Relaxed structures from a DFT study of these cases:
- the reaction Hf(OCH3)2* + CH3OH(g) → Hf(OCH3)3* + H* (on O) at a top Hf atom (originally bonded to 5 O) on bare amorphous HfO2
- a top Hf atom (originally bonded to 5 O) carrying 2 OCH3 (the surface has 2 H on its O atoms) on bare amorphous HfO2
- a top Hf atom (originally bonded to 5 O) carrying 3 OCH3 (the surface has 3 H on its O atoms) on bare amorphous HfO2

They can include metastable forms and reference structures, such as a clean host or a free molecule. Learned potentials proposed many of the starting structures, and made any amorphous part.

A slab (C3H18Hf28O62), relaxed in r2SCAN+rVV10 with the first 49 atoms held:
111
Lattice="11.0452 0 0 -0.3012 10.8186 0 0 0 30" pbc="T T F"
H 3.936 6.808 6
O 4.147 7.473 6.655
H 0.503 1.544 7.021
H 2.618 3.776 7.005
O 1.034 0.885 7.479
O 1.971 3.436 7.627
H 6.892 8.544 7.691
O 1.544 9.102 7.87
O 9.528 8.735 8.066
Hf 3.057 7.979 8.209
H 4.377 10.627 8.22
O 2.018 6.307 8.3
O 4.565 9.685 8.312
O 6.901 8.257 8.61
Hf -0.088 9.996 8.559
O 10.165 4.413 8.75
Hf 2.333 1.742 8.914
O 4.261 1.958 8.916
Hf 1.026 4.792 8.981
H 6.879 6.044 8.958
O 9.872 0.572 9.287
O 6.962 5.309 9.578
O 7.571 2.533 9.751
Hf 8.725 8.243 9.782
O 1.72 0.124 9.932
Hf 5.617 9.168 10.042
O 1.548 3.061 10.13
Hf 8.717 4.309 10.109
O 3.958 7.954 10.117
Hf 5.618 2.347 10.356
O 9.403 6.454 10.389
O 10.53 9.066 10.431
O 5.564 0.263 10.567
Hf 8.797 1.012 10.78
O 7.66 9.826 10.836
O 0.983 5.385 10.872
O 5.046 4.194 10.951
O 6.887 7.56 10.973
O 9.74 2.813 11.216
Hf 6.206 5.764 11.69
O 1.466 8.172 11.661
Hf 0.733 10.249 11.7
Hf -0.152 6.857 11.828
Hf 0.517 3.438 11.92
O 7.726 4.499 11.956
O 4.279 2.079 12.061
O 6.846 1.814 12.203
Hf 3.387 7.977 12.179
O 5.192 9.052 12.168
O 4.173 6.144 12.215
O 9.895 0.139 12.303
O 0.926 1.461 12.353
Hf 5.145 0.309 12.617
O 10.356 5.036 12.632
O 2.807 10.233 12.567
Hf 7.352 8.715 12.726
Hf 3.975 4.031 12.8
O 9.365 8.058 12.784
O 2.023 3.955 13.181
O 6.728 6.894 13.415
Hf 7.467 3.15 13.632
O 5.793 4.404 13.643
O 6.677 10.438 13.572
O 0.475 9.831 13.712
O 0.435 6.916 13.928
Hf 10.704 1.013 13.993
O 2.965 8.144 14.197
O 10.945 3.085 14.303
O 8.704 1.627 14.409
O 4.524 0.133 14.55
O 8.479 4.708 14.649
Hf 10.506 5.188 14.618
O 3.682 5.425 14.631
Hf 10.191 8.503 14.689
Hf 2.33 10.096 14.736
O 3.807 2.844 14.835
O 7.961 8.63 14.9
O 1.511 1.075 14.994
Hf 7.628 6.476 15.147
Hf 1.843 3.074 15.197
Hf 7.688 10.728 15.244
O 6.342 2.661 15.317
O 9.701 10.413 15.418
Hf 2.479 6.662 15.568
O 9.597 6.774 15.692
Hf 5.004 4.39 15.798
O 1.102 5.017 15.781
O 0.917 8.661 15.969
Hf 5.072 1.273 16.116
O 6.358 5.741 16.364
O 6.651 0.211 16.621
H 5.162 8.709 16.565
O 3.319 0.17 16.696
O 3.267 7.942 16.849
O 3.558 5.322 17.035
H 2.625 0.643 17.177
O 1.958 2.732 17.21
C 0.626 8.978 17.344
O 4.713 2.895 17.382
C 4.532 8.268 17.352
H 0.139 9.955 17.404
H 3.764 2.931 17.633
H 5.056 7.39 17.74
H 1.565 3.406 17.77
H -0.046 8.219 17.758
H 1.558 8.985 17.907
H 4.436 9.016 18.146
C 3.526 5.405 18.444
H 3.112 6.369 18.75
H 2.902 4.609 18.869
H 4.53 5.303 18.868

A slab (C3H18Hf28O62), relaxed in r2SCAN+rVV10 with the first 49 atoms held:
111
Lattice="11.0452 0 0 -0.3012 10.8186 0 0 0 30" pbc="T T F"
H 3.936 6.808 6
O 4.147 7.473 6.655
H 0.503 1.544 7.021
H 2.618 3.776 7.005
O 1.034 0.885 7.479
O 1.971 3.436 7.627
H 6.892 8.544 7.691
O 1.544 9.102 7.87
O 9.528 8.735 8.066
Hf 3.057 7.979 8.209
H 4.377 10.627 8.22
O 2.018 6.307 8.3
O 4.565 9.685 8.312
O 6.901 8.257 8.61
Hf -0.088 9.996 8.559
O 10.165 4.413 8.75
Hf 2.333 1.742 8.914
O 4.261 1.958 8.916
Hf 1.026 4.792 8.981
H 6.879 6.044 8.958
O 9.872 0.572 9.287
O 6.962 5.309 9.578
O 7.571 2.533 9.751
Hf 8.725 8.243 9.782
O 1.72 0.124 9.932
Hf 5.617 9.168 10.042
O 1.548 3.061 10.13
Hf 8.717 4.309 10.109
O 3.958 7.954 10.117
Hf 5.618 2.347 10.356
O 9.403 6.454 10.389
O 10.53 9.066 10.431
O 5.564 0.263 10.567
Hf 8.797 1.012 10.78
O 7.66 9.826 10.836
O 0.983 5.385 10.872
O 5.046 4.194 10.951
O 6.887 7.56 10.973
O 9.74 2.813 11.216
Hf 6.206 5.764 11.69
O 1.466 8.172 11.661
Hf 0.733 10.249 11.7
Hf -0.152 6.857 11.828
Hf 0.517 3.438 11.92
O 7.726 4.499 11.956
O 4.279 2.079 12.061
O 6.846 1.814 12.203
Hf 3.387 7.977 12.179
O 5.192 9.052 12.168
O 4.174 6.143 12.217
O 9.888 0.147 12.313
O 0.925 1.46 12.361
O 2.805 10.214 12.545
Hf 5.162 0.319 12.608
O 10.355 5.029 12.632
Hf 7.35 8.715 12.727
Hf 3.975 4.03 12.811
O 9.359 8.064 12.782
O 2.024 3.958 13.18
O 6.728 6.894 13.413
Hf 7.466 3.148 13.638
O 6.66 10.435 13.59
O 5.8 4.396 13.654
O 0.467 9.833 13.712
O 0.417 6.922 13.909
Hf 10.711 1.016 14.007
O 2.984 8.156 14.226
O 10.949 3.085 14.33
O 8.704 1.623 14.418
O 4.456 0.269 14.496
Hf 10.513 5.189 14.617
O 3.722 5.468 14.647
O 8.483 4.702 14.65
Hf 10.19 8.497 14.685
Hf 2.33 10.103 14.688
O 3.802 2.885 14.845
O 7.959 8.63 14.901
O 1.529 1.077 15.01
Hf 7.629 6.47 15.143
Hf 1.842 3.091 15.239
O 6.337 2.634 15.324
Hf 7.683 10.727 15.252
O 9.701 10.409 15.424
Hf 2.511 6.663 15.615
O 9.595 6.771 15.689
Hf 5.008 4.384 15.816
O 1.123 5.041 15.769
O 0.94 8.618 15.969
Hf 5.044 1.266 16.129
O 6.36 5.749 16.368
O 6.604 0.173 16.608
O 3.084 10.745 16.699
O 3.519 5.265 17.038
O 3.31 7.898 16.97
O 2.026 2.655 17.211
H 3.189 9.947 17.237
H 5.186 8.713 17.251
C 0.577 8.943 17.323
H 1.972 1.709 17.387
O 4.72 2.882 17.398
H 0.309 9.999 17.398
H 3.765 2.926 17.645
H 10.765 8.333 17.631
C 4.489 8.014 17.732
H 5.001 7.058 17.85
H 1.415 8.723 17.986
C 3.228 5.224 18.427
H 2.436 4.495 18.614
H 4.253 8.409 18.73
H 2.894 6.21 18.76
H 4.117 4.947 18.999

A slab (C3H18Hf28O62), relaxed in r2SCAN+rVV10 with the first 49 atoms held:
111
Lattice="11.0452 0 0 -0.3012 10.8186 0 0 0 30" pbc="T T F"
H 3.936 6.808 6
O 4.147 7.473 6.655
H 0.503 1.544 7.021
H 2.618 3.776 7.005
O 1.034 0.885 7.479
O 1.971 3.436 7.627
H 6.892 8.544 7.691
O 1.544 9.102 7.87
O 9.528 8.735 8.066
Hf 3.057 7.979 8.209
H 4.377 10.627 8.22
O 2.018 6.307 8.3
O 4.565 9.685 8.312
O 6.901 8.257 8.61
Hf -0.088 9.996 8.559
O 10.165 4.413 8.75
Hf 2.333 1.742 8.914
O 4.261 1.958 8.916
Hf 1.026 4.792 8.981
H 6.879 6.044 8.958
O 9.872 0.572 9.287
O 6.962 5.309 9.578
O 7.571 2.533 9.751
Hf 8.725 8.243 9.782
O 1.72 0.124 9.932
Hf 5.617 9.168 10.042
O 1.548 3.061 10.13
Hf 8.717 4.309 10.109
O 3.958 7.954 10.117
Hf 5.618 2.347 10.356
O 9.403 6.454 10.389
O 10.53 9.066 10.431
O 5.564 0.263 10.567
Hf 8.797 1.012 10.78
O 7.66 9.826 10.836
O 0.983 5.385 10.872
O 5.046 4.194 10.951
O 6.887 7.56 10.973
O 9.74 2.813 11.216
Hf 6.206 5.764 11.69
O 1.466 8.172 11.661
Hf 0.733 10.249 11.7
Hf -0.152 6.857 11.828
Hf 0.517 3.438 11.92
O 7.726 4.499 11.956
O 4.279 2.079 12.061
O 6.846 1.814 12.203
Hf 3.387 7.977 12.179
O 5.192 9.052 12.168
O 4.163 6.14 12.236
O 9.876 0.148 12.32
O 0.899 1.46 12.319
O 2.8 10.244 12.543
Hf 5.157 0.314 12.618
O 10.337 5.039 12.628
Hf 7.36 8.719 12.723
Hf 3.957 4.02 12.799
O 9.379 8.051 12.792
O 2.02 3.91 13.197
O 6.729 6.889 13.415
Hf 7.466 3.13 13.622
O 6.697 10.447 13.551
O 5.77 4.372 13.662
O 0.464 9.824 13.699
O 0.46 6.892 13.946
Hf 10.739 1.043 14.004
O 2.991 8.166 14.211
O 10.957 3.104 14.346
O 8.728 1.647 14.407
O 4.551 0.063 14.541
Hf 10.429 5.144 14.612
O 8.408 4.713 14.685
O 3.623 5.331 14.666
Hf 10.184 8.508 14.693
Hf 2.31 10.167 14.69
O 1.582 1.116 14.89
O 3.82 2.729 14.931
O 7.954 8.64 14.888
Hf 7.568 6.494 15.175
Hf 7.702 10.744 15.226
O 6.34 2.558 15.252
Hf 1.883 3.16 15.385
Hf 2.319 6.636 15.383
O 9.712 10.412 15.416
O 9.558 6.781 15.676
Hf 5.014 4.273 15.794
O 0.988 5.054 15.809
O 0.969 8.687 15.944
Hf 5.07 1.193 16.126
O 6.227 5.771 16.348
O 6.638 0.1 16.599
O 3.285 0.163 16.7
H 4.768 8.6 16.741
O 3.22 4.436 16.918
O 3.199 7.272 16.972
H 2.556 0.689 17.084
O 1.381 2.312 17.154
C 0.693 8.959 17.331
H 0.256 9.956 17.432
O 5.151 2.807 17.469
C 4.234 8.04 17.519
H -0.014 8.215 17.714
H 1.216 2.85 17.931
H 1.614 8.897 17.906
H 4.959 7.393 18.022
H 4.506 2.964 18.163
H 3.839 8.767 18.237
C 2.945 4.61 18.279
H 1.938 5.026 18.408
H 3.651 5.308 18.738
H 2.974 3.661 18.843

A slab (C3H18Hf28O62), relaxed in r2SCAN+rVV10 with the first 49 atoms held:
111
Lattice="11.0452 0 0 -0.3012 10.8186 0 0 0 30" pbc="T T F"
H 3.936 6.808 6
O 4.147 7.473 6.655
H 0.503 1.544 7.021
H 2.618 3.776 7.005
O 1.034 0.885 7.479
O 1.971 3.436 7.627
H 6.892 8.544 7.691
O 1.544 9.102 7.87
O 9.528 8.735 8.066
Hf 3.057 7.979 8.209
H 4.377 10.627 8.22
O 2.018 6.307 8.3
O 4.565 9.685 8.312
O 6.901 8.257 8.61
Hf -0.088 9.996 8.559
O 10.165 4.413 8.75
Hf 2.333 1.742 8.914
O 4.261 1.958 8.916
Hf 1.026 4.792 8.981
H 6.879 6.044 8.958
O 9.872 0.572 9.287
O 6.962 5.309 9.578
O 7.571 2.533 9.751
Hf 8.725 8.243 9.782
O 1.72 0.124 9.932
Hf 5.617 9.168 10.042
O 1.548 3.061 10.13
Hf 8.717 4.309 10.109
O 3.958 7.954 10.117
Hf 5.618 2.347 10.356
O 9.403 6.454 10.389
O 10.53 9.066 10.431
O 5.564 0.263 10.567
Hf 8.797 1.012 10.78
O 7.66 9.826 10.836
O 0.983 5.385 10.872
O 5.046 4.194 10.951
O 6.887 7.56 10.973
O 9.74 2.813 11.216
Hf 6.206 5.764 11.69
O 1.466 8.172 11.661
Hf 0.733 10.249 11.7
Hf -0.152 6.857 11.828
Hf 0.517 3.438 11.92
O 7.726 4.499 11.956
O 4.279 2.079 12.061
O 6.846 1.814 12.203
Hf 3.387 7.977 12.179
O 5.192 9.052 12.168
O 4.163 6.138 12.196
O 9.873 0.133 12.309
O 0.902 1.453 12.334
Hf 5.147 0.312 12.621
O 10.355 5.033 12.631
O 2.803 10.23 12.56
Hf 7.352 8.716 12.727
Hf 3.965 4.05 12.774
O 9.361 8.048 12.79
O 2.035 3.893 13.197
O 6.718 6.891 13.416
Hf 7.466 3.134 13.629
O 5.774 4.387 13.641
O 6.675 10.439 13.571
O 0.461 9.818 13.702
O 0.436 6.904 13.935
Hf 10.698 1.012 13.99
O 2.969 8.138 14.201
O 10.933 3.082 14.314
O 8.704 1.626 14.413
O 4.52 0.127 14.548
Hf 10.483 5.176 14.618
O 3.683 5.404 14.602
O 8.456 4.711 14.655
Hf 10.184 8.503 14.694
Hf 2.317 10.098 14.723
O 7.946 8.633 14.903
O 1.515 1.065 14.951
O 3.793 2.794 15.023
Hf 7.614 6.484 15.154
Hf 7.669 10.738 15.248
O 6.33 2.607 15.252
Hf 1.811 3.064 15.285
O 9.685 10.411 15.415
Hf 2.454 6.629 15.539
O 9.583 6.774 15.692
Hf 5.01 4.37 15.777
O 1.073 5.015 15.786
O 0.918 8.678 15.962
Hf 5.018 1.26 16.139
O 6.338 5.743 16.37
O 6.615 0.203 16.625
O 3.289 0.138 16.703
O 3.234 7.794 16.9
O 3.459 5.15 16.979
H 5.055 8.752 16.971
H 2.594 0.678 17.123
O 1.689 2.503 17.203
C 0.629 9 17.335
H 0.2 10.004 17.399
O 4.955 2.919 17.474
C 4.407 8.117 17.588
H -0.093 8.277 17.733
H 1.744 3.101 17.949
H 4.976 7.224 17.862
H 1.55 8.946 17.912
H 5.682 3.001 18.099
C 3.107 5.124 18.34
H 2.013 5.168 18.44
H 4.163 8.685 18.495
H 3.471 4.206 18.809
H 3.521 5.984 18.874
